Relaxed surfaces of AgPd7O12 (P2/m)

Miller indices refer to the conventional cell with roughly a = 6.2 Å, b = 3.1 Å, c = 12.6 Å, beta = 109.3°. A slab's termination, or an adsorbate's site, needn't be the most stable one. Unless it was free, the lattice is the bulk crystal's, which may come from another functional.

A (100) slab (4 Ag, 48 O and 28 Pd atoms, net moment 0.2 μB), relaxed in r2SCAN with the first 32 atoms held:
80
Lattice="6.1503 0 0 3.0751 12.5274 0 0 0 24.8134" pbc="T T F"
O 3.075 6.428 10.776
O 6.15 6.428 10.776
O 3.075 0.071 10.859
O 6.15 0.071 10.859
Ag 3.075 2.053 11.231
Ag 6.15 2.053 11.231
Pd 1.538 5.231 11.196
Pd 4.613 5.231 11.196
Pd 3.075 8.317 11.231
Pd 6.15 8.317 11.231
Pd 4.613 11.404 11.267
Pd 7.688 11.404 11.267
O 3.075 4.036 11.604
O 6.15 4.036 11.604
O 3.075 10.206 11.687
O 6.15 10.206 11.687
O 1.538 5.524 13.127
O 4.613 5.524 13.127
O 4.613 11.726 13.211
O 7.688 11.726 13.211
O 3.075 8.189 13.337
O 6.15 8.189 13.337
O 3.075 1.897 13.472
O 6.15 1.897 13.472
Pd 1.538 3.08 14.195
Pd 4.613 3.08 14.195
Pd 3.075 6.231 14.151
Pd 6.15 6.231 14.151
Pd 4.613 9.344 14.195
Pd 7.688 9.344 14.195
Pd 3.075 12.457 14.238
Pd 6.15 12.457 14.238
O 1.537 3.484 7.168
O 4.612 3.484 7.168
O 4.61 9.562 7.318
O 7.685 9.562 7.318
O 3.074 6.199 7.559
O 6.149 6.199 7.559
O 3.072 12.338 7.59
O 6.147 12.338 7.591
Pd 1.535 0.968 8.248
Pd 4.61 0.968 8.249
Pd 3.074 4.167 8.215
Pd 6.15 4.167 8.214
Pd 4.611 7.284 8.331
Pd 7.686 7.284 8.331
Pd 3.073 10.351 8.324
Pd 6.148 10.351 8.324
O 3.073 2.176 8.96
O 6.149 2.176 8.96
O 3.074 8.444 9.178
O 6.149 8.444 9.178
O 1.537 4.899 9.254
O 4.612 4.898 9.254
O 4.61 11.117 9.326
O 7.685 11.117 9.326
O 3.075 4.26 14.849
O 6.15 4.26 14.849
O 3.076 10.447 14.989
O 6.149 10.447 14.988
O 4.613 6.903 15.261
O 7.688 6.912 15.271
O 1.537 0.556 15.375
O 4.613 0.557 15.373
Pd 3.076 9.968 16.94
Pd 6.149 9.968 16.94
Ag 3.077 3.647 17.09
Ag 6.148 3.647 17.09
Pd 4.613 6.817 17.346
Pd 7.688 6.815 17.321
Pd 1.538 0.471 17.423
Pd 4.613 0.47 17.427
O 3.073 8.095 17.379
O 6.152 8.095 17.379
O 3.075 1.697 17.684
O 6.15 1.697 17.684
O 3.071 5.627 17.696
O 6.154 5.627 17.696
O 3.076 11.751 17.651
O 6.149 11.751 17.651

A (10-1) slab (4 Ag, 48 O and 28 Pd atoms, net moment 1.7 μB), relaxed in r2SCAN:
80
Lattice="6.1503 0 0 0 12.0346 0 0 0 26.7391" pbc="T T F"
O 1.507 8.467 7.633
Ag 4.582 11.954 7.606
O 4.582 9.13 7.664
O 3.102 1.799 7.891
O 6.061 1.8 7.889
Pd 1.507 6.502 8.133
Pd 1.506 2.816 8.565
Pd 4.582 2.913 8.554
O 3.305 6.751 8.748
O 5.859 6.751 8.747
O 0.007 4.123 8.875
O 3.005 4.123 8.876
Pd 3.097 8.812 8.905
Pd 6.067 8.812 8.905
O 3.024 10.827 9.156
O 6.14 10.826 9.156
O 1.507 8.747 10.122
O 4.582 8.986 10.168
Pd 3.096 5.489 10.317
Pd 6.068 5.489 10.317
Pd 1.507 11.482 10.309
O 1.506 2.049 10.385
O 4.582 2.105 10.375
Pd 4.582 11.476 10.351
O 3.047 0.148 11.492
O 6.117 0.148 11.493
Pd 3.044 2.217 11.683
Pd 6.12 2.217 11.683
O 3.065 6.854 11.711
O 6.098 6.854 11.71
Pd 1.507 8.084 11.938
Pd 4.582 8.118 11.937
O 3.029 4.305 12.02
O 6.134 4.305 12.02
O 3.027 9.324 12.159
O 6.137 9.324 12.159
O 1.507 2.341 12.947
O 4.582 2.36 12.935
Pd 1.506 4.885 13.368
Pd 4.581 4.89 13.371
Ag 3.044 10.906 13.368
Ag 6.12 10.905 13.368
O 1.507 7.414 13.803
O 4.582 7.433 13.791
O 3.062 0.45 14.58
O 6.102 0.45 14.58
O 3.059 5.47 14.72
O 6.104 5.47 14.719
Pd 1.507 1.656 14.801
Pd 4.582 1.69 14.8
O 3.023 2.921 15.028
O 6.141 2.921 15.028
Pd 3.045 7.558 15.055
Pd 6.119 7.558 15.055
O 3.042 9.628 15.242
O 6.122 9.628 15.242
Pd 0.021 4.285 16.422
Pd 2.993 4.284 16.422
O 1.507 7.672 16.364
O 4.582 7.728 16.354
Pd 1.507 10.334 16.383
Pd 4.582 10.329 16.426
O 1.507 0.79 16.57
O 4.582 1.03 16.616
O 3.064 10.983 17.579
O 6.099 10.983 17.579
Pd 0.022 0.963 17.833
Pd 2.992 0.963 17.833
O 3.083 5.652 17.862
O 6.081 5.653 17.862
O 0.229 3.023 17.992
O 2.784 3.022 17.992
Pd 1.507 6.862 18.185
Pd 4.582 6.959 18.173
Pd 4.582 3.272 18.607
O 0.028 7.975 18.85
O 2.985 7.974 18.852
O 1.507 0.642 19.073
O 4.582 1.306 19.105
Ag 1.507 9.857 19.13

A (001) slab (2 Ag, 24 O and 14 Pd atoms, net moment 0.7 μB), relaxed in r2SCAN with the first 18 atoms held:
40
Lattice="6.1503 0 0 3.0751 6.2725 0 0 0 25.3673" pbc="T T F"
O 4.613 5.517 10.741
O 7.688 5.517 10.741
Pd 1.538 1.165 11.095
Pd 4.613 1.165 11.095
Pd 3.075 4.317 11.073
Pd 6.15 4.317 11.073
O 1.538 3.108 11.427
O 4.613 3.108 11.427
O 3.075 1.169 12.364
O 6.15 1.169 12.364
O 3.075 4.446 13.189
O 6.15 4.446 13.189
Pd 3.075 0.121 14
Pd 6.15 0.121 14
Pd 4.613 3.257 14
Pd 7.688 3.257 14
O 3.075 2.069 14.811
O 6.15 2.069 14.811
O 3.075 0.169 7.342
O 6.15 0.167 7.343
Ag 3.075 2.243 7.986
Ag 6.15 2.245 7.983
Pd 4.613 5.421 8.134
Pd 7.688 5.421 8.134
O 3.075 4.268 8.898
O 6.15 4.269 8.895
O 3.075 1.224 9.859
O 6.15 1.227 9.858
O 3.075 5.509 15.746
O 6.15 5.508 15.746
O 4.613 3.424 16.484
O 7.687 3.424 16.484
Pd 3.075 2.213 16.968
Pd 6.15 2.209 16.963
Pd 4.612 5.366 17.018
Pd 7.688 5.366 17.018
O 1.536 1.047 17.486
O 4.614 1.047 17.486
O 3.075 5.033 18.204
O 6.15 5.024 18.203

A (101) slab (6 Ag, 72 O and 42 Pd atoms, net moment 5 μB), relaxed in r2SCAN with the first 64 atoms held:
120
Lattice="6.1503 0 0 0 15.7394 0 0 0 30.3604" pbc="T T F"
O 1.538 0.205 11.468
O 4.613 0.205 11.468
O 0 10.611 11.558
O 3.075 10.611 11.558
Ag 0 4.134 11.917
Ag 3.075 4.134 11.917
Pd 1.538 12.004 11.917
Pd 4.613 12.004 11.917
O 0 2.157 12.319
O 3.075 2.157 12.319
O 0 13.397 12.277
O 3.075 13.397 12.277
O 1.538 8.063 12.366
O 4.613 8.063 12.366
Pd 0 9.104 13.049
Pd 3.075 9.104 13.049
Pd 1.538 1.204 13.146
Pd 4.613 1.204 13.146
O 1.538 10.167 13.726
O 4.613 10.167 13.726
O 0 0.253 13.986
O 3.075 0.253 13.986
O 0 4.833 14.052
O 3.075 4.833 14.052
Pd 1.538 6.201 14.276
Pd 4.613 6.201 14.276
Pd 0 14.071 14.276
Pd 3.075 14.071 14.276
O 0 7.569 14.5
O 3.075 7.569 14.5
O 0 12.149 14.566
O 3.075 12.149 14.566
O 1.538 2.235 14.827
O 4.613 2.235 14.827
Pd 1.538 11.198 15.406
Pd 4.613 11.198 15.406
Pd 0 3.299 15.503
Pd 3.075 3.299 15.503
O 1.538 4.339 16.186
O 4.613 4.339 16.186
O 0 10.245 16.233
O 3.075 10.245 16.233
O 0 14.745 16.275
O 3.075 14.745 16.275
Pd 1.538 0.399 16.635
Pd 4.613 0.399 16.635
Ag 0 8.268 16.635
Ag 3.075 8.268 16.635
O 0 1.792 16.994
O 3.075 1.792 16.994
O 0 6.291 17.036
O 3.075 6.291 17.036
O 1.538 12.197 17.084
O 4.613 12.197 17.084
Pd 0 13.238 17.767
Pd 3.075 13.238 17.767
Pd 1.538 5.338 17.864
Pd 4.613 5.338 17.864
O 1.538 14.301 18.443
O 4.613 14.301 18.443
O 0 4.387 18.704
O 3.075 4.387 18.704
O 0 8.967 18.77
O 3.075 8.967 18.77
O 0 13.313 6.524
O 3.075 13.313 6.523
Pd 1.537 12.314 7.309
Pd 4.613 12.314 7.309
Ag 0 14.906 7.808
Ag 3.075 14.907 7.805
O 0 11.323 8.086
O 3.075 11.322 8.084
O 0 0.603 9.357
O 3.075 0.604 9.355
Pd 0 10.127 9.587
Pd 3.075 10.128 9.588
Pd 1.537 1.944 9.703
Pd 4.613 1.944 9.703
O 0 8.195 9.781
O 3.075 8.195 9.779
O 0 3.191 9.903
O 3.075 3.19 9.9
O 1.538 13.88 9.989
O 4.613 13.88 9.989
Pd 1.538 7.166 10.548
Pd 4.612 7.166 10.548
Pd 0 14.854 10.81
Pd 3.075 14.854 10.81
O 0 5.981 10.996
O 3.075 5.981 10.991
Pd 0 2.47 18.921
Pd 3.075 2.469 18.921
Pd 1.537 10.358 18.976
Pd 4.613 10.358 18.976
O 0 11.667 19.141
O 3.075 11.669 19.139
O 0 0.57 19.415
O 3.075 0.568 19.407
O 1.537 6.252 19.654
O 4.613 6.252 19.654
Pd 1.537 15.328 20.24
Pd 4.613 15.328 20.24
Pd 0 7.454 20.269
Pd 3.075 7.456 20.266
O 0 3.348 20.726
O 3.075 3.348 20.726
O 1.537 8.498 20.906
O 4.613 8.498 20.906
O 0 14.322 20.933
O 3.075 14.321 20.928
Pd 1.538 4.666 21.19
Pd 4.613 4.666 21.19
O 0 5.872 21.707
O 3.075 5.874 21.706
O 1.538 0.745 21.937
O 4.612 0.745 21.937
Pd 0 1.981 22.296
Pd 3.075 1.981 22.296
O 1.537 3.274 22.723
O 4.613 3.274 22.723

A (101) slab (6 Ag, 72 O and 42 Pd atoms, net moment 7.5 μB), relaxed in r2SCAN with the first 64 atoms held:
120
Lattice="6.1503 0 0 0 15.7394 0 0 0 30.3604" pbc="T T F"
O 1.538 0.205 11.468
O 4.613 0.205 11.468
O 0 10.611 11.558
O 3.075 10.611 11.558
Ag 0 4.134 11.917
Ag 3.075 4.134 11.917
Pd 1.538 12.004 11.917
Pd 4.613 12.004 11.917
O 0 2.157 12.319
O 3.075 2.157 12.319
O 0 13.397 12.277
O 3.075 13.397 12.277
O 1.538 8.063 12.366
O 4.613 8.063 12.366
Pd 0 9.104 13.049
Pd 3.075 9.104 13.049
Pd 1.538 1.204 13.146
Pd 4.613 1.204 13.146
O 1.538 10.167 13.726
O 4.613 10.167 13.726
O 0 0.253 13.986
O 3.075 0.253 13.986
O 0 4.833 14.052
O 3.075 4.833 14.052
Pd 1.538 6.201 14.276
Pd 4.613 6.201 14.276
Pd 0 14.071 14.276
Pd 3.075 14.071 14.276
O 0 7.569 14.5
O 3.075 7.569 14.5
O 0 12.149 14.566
O 3.075 12.149 14.566
O 1.538 2.235 14.827
O 4.613 2.235 14.827
Pd 1.538 11.198 15.406
Pd 4.613 11.198 15.406
Pd 0 3.299 15.503
Pd 3.075 3.299 15.503
O 1.538 4.339 16.186
O 4.613 4.339 16.186
O 0 10.245 16.233
O 3.075 10.245 16.233
O 0 14.745 16.275
O 3.075 14.745 16.275
Pd 1.538 0.399 16.635
Pd 4.613 0.399 16.635
Ag 0 8.268 16.635
Ag 3.075 8.268 16.635
O 0 1.792 16.994
O 3.075 1.792 16.994
O 0 6.291 17.036
O 3.075 6.291 17.036
O 1.538 12.197 17.084
O 4.613 12.197 17.084
Pd 0 13.238 17.767
Pd 3.075 13.238 17.767
Pd 1.538 5.338 17.864
Pd 4.613 5.338 17.864
O 1.538 14.301 18.443
O 4.613 14.301 18.443
O 0 4.387 18.704
O 3.075 4.387 18.704
O 0 8.967 18.77
O 3.075 8.967 18.77
O 0 12.714 6.95
O 3.075 12.714 6.95
Pd 1.538 11.524 7.388
Pd 4.613 11.524 7.388
O 0 10.28 7.677
O 3.075 10.28 7.677
Ag 0 14.504 7.954
Ag 3.075 14.505 7.954
O 0 0.483 9.301
O 3.075 0.484 9.301
Pd 1.538 1.841 9.648
Pd 4.613 1.841 9.648
Pd 0 10.232 9.601
Pd 3.075 10.233 9.601
O 0 3.077 9.843
O 3.075 3.077 9.843
O 0 8.226 9.771
O 3.075 8.226 9.771
O 1.538 13.832 10.006
O 4.613 13.832 10.006
Pd 1.537 7.205 10.546
Pd 4.613 7.205 10.546
Pd 0 14.836 10.818
Pd 3.075 14.836 10.818
O 0 5.997 10.949
O 3.075 5.997 10.95
Pd 0 2.469 18.922
Pd 3.075 2.469 18.922
Pd 1.537 10.358 18.976
Pd 4.613 10.358 18.976
O 0 11.666 19.139
O 3.075 11.667 19.139
O 0 0.567 19.406
O 3.075 0.566 19.403
O 1.538 6.256 19.65
O 4.613 6.256 19.65
Pd 1.538 15.328 20.241
Pd 4.613 15.328 20.241
Pd 0 7.455 20.267
Pd 3.075 7.455 20.266
O 0 3.345 20.728
O 3.075 3.344 20.728
O 1.537 8.495 20.913
O 4.613 8.495 20.913
O 0 14.321 20.932
O 3.075 14.32 20.93
Pd 1.538 4.665 21.19
Pd 4.613 4.665 21.19
O 0 5.875 21.701
O 3.075 5.875 21.701
O 1.538 0.741 21.935
O 4.613 0.741 21.935
Pd 0 1.977 22.297
Pd 3.075 1.977 22.297
O 1.537 3.266 22.725
O 4.613 3.266 22.725
